Relaxed structures: Pm-3m HfRu(110) on Fd-3m C(110)

2 cells of HfRu(110) on 3 of C(110), with [1-10] along [1-1-2]; the film is strained by −4.3% and −4.3% in the plane and +3.5% along its normal. The learned potential PET-MAD placed the film on the substrate, for up to three pairs of terminations. DFT then relaxed up to 6 Å on each side of the interface, with the rest of the substrate held and the rest of the film rigid, and the same atoms of each slab alone.

The interface (66 C, 6 H, 12 Hf and 12 Ru atoms), relaxed in r2SCAN+rVV10:
96
Lattice="2.5165 3.5588 0 -5.0329 3.5588 0 0 0 40.32" pbc="T T F"
H -0.001 1.197 6.53
H -3.775 3.25 6.53
H -1.259 3.25 6.53
H 1.258 3.25 6.53
H -2.518 4.755 6.53
H -0.001 4.755 6.53
C -2.517 1.797 7.441
C 0 1.797 7.441
C -1.258 2.65 7.441
C 1.258 2.65 7.441
C -2.517 5.356 7.441
C -1.258 6.209 7.441
C 0 0.886 8.67
C -3.775 3.561 8.67
C -1.259 3.561 8.67
C 1.258 3.561 8.67
C -2.517 4.444 8.67
C 0 4.444 8.67
C 0 1.778 9.926
C -1.259 2.669 9.926
C 1.258 2.669 9.926
C -2.516 5.337 9.926
C 0 5.337 9.926
C -1.259 6.228 9.926
C 0 0.89 11.18
C -3.775 3.559 11.18
C -1.258 3.559 11.18
C 1.258 3.559 11.18
C -2.517 4.449 11.18
C 0 4.449 11.18
C -2.516 1.779 12.438
C 0 1.779 12.438
C -3.775 2.669 12.438
C -1.258 2.669 12.438
C 1.258 2.669 12.438
C -2.517 5.338 12.438
C 0 0.89 13.697
C -3.775 3.559 13.697
C -1.258 3.559 13.697
C 1.258 3.559 13.697
C -2.517 4.449 13.697
C 0 4.449 13.697
C -2.516 1.779 14.955
C 0 1.779 14.955
C -3.775 2.669 14.955
C -1.258 2.669 14.955
C 1.258 2.669 14.955
C -2.517 5.338 14.955
C 0 0.89 16.213
C -3.775 3.559 16.213
C -1.258 3.559 16.213
C 1.258 3.559 16.213
C -2.517 4.449 16.213
C 0 4.449 16.213
C -0.001 1.786 17.481
C -3.776 2.67 17.471
C -1.266 2.66 17.474
C 1.264 2.669 17.47
C -2.512 5.337 17.451
C -0.008 5.333 17.474
C -3.772 3.593 18.748
C -1.272 3.554 18.735
C 1.266 3.57 18.742
C -2.515 4.444 18.697
C -0.008 4.406 18.738
C 0.003 0.898 18.75
C -2.501 5.366 19.862
C -0.025 5.355 19.908
C -1.254 6.163 19.896
C 0.009 1.793 20.028
C -1.303 2.625 19.958
C 1.301 2.671 19.968
Ru -0.168 0.593 21.908
Ru -2.537 2.346 21.918
Hf -0.077 3.284 21.85
Hf -2.652 5.018 21.924
Hf -1.349 1.481 24.257
Ru 1.158 2.363 24.273
Hf -3.882 3.249 24.27
Ru -1.359 4.149 24.266
Ru -0.104 0.582 26.615
Ru -2.614 2.366 26.613
Hf -0.1 3.256 26.627
Hf -2.619 5.031 26.629
Hf -1.361 1.474 28.973
Ru 1.156 2.364 28.973
Hf -3.877 3.253 28.973
Ru -1.361 4.143 28.973
Ru -0.101 0.586 31.317
Ru -2.618 2.365 31.317
Hf -0.101 3.254 31.374
Hf -2.617 5.033 31.374
Ru 1.157 2.365 33.511
Ru -1.36 4.144 33.511
Hf -1.357 1.478 33.793
Hf -3.874 3.257 33.793

The strained slab of Pm-3m HfRu(110) alone (12 Hf and 12 Ru atoms), relaxed in r2SCAN+rVV10:
24
Lattice="2.5165 3.5588 0 -5.0329 3.5588 0 0 0 25.6" pbc="T T F"
Hf -0.126 3.473 6.829
Hf -2.643 5.253 6.829
Ru -0.127 0.803 7.073
Ru -2.643 2.583 7.073
Hf -1.385 1.693 9.246
Hf -3.901 3.473 9.246
Ru 1.132 2.583 9.3
Ru -1.385 4.362 9.3
Ru -0.127 0.803 11.648
Ru -2.643 2.583 11.648
Hf -0.127 3.472 11.62
Hf -2.643 5.252 11.62
Hf -1.386 1.693 13.977
Ru 1.131 2.582 13.977
Hf -3.902 3.472 13.977
Ru -1.386 4.362 13.977
Ru -0.126 0.804 16.321
Ru -2.643 2.584 16.321
Hf -0.126 3.473 16.378
Hf -2.642 5.252 16.378
Ru 1.132 2.584 18.515
Ru -1.385 4.363 18.515
Hf -1.382 1.697 18.797
Hf -3.899 3.476 18.797
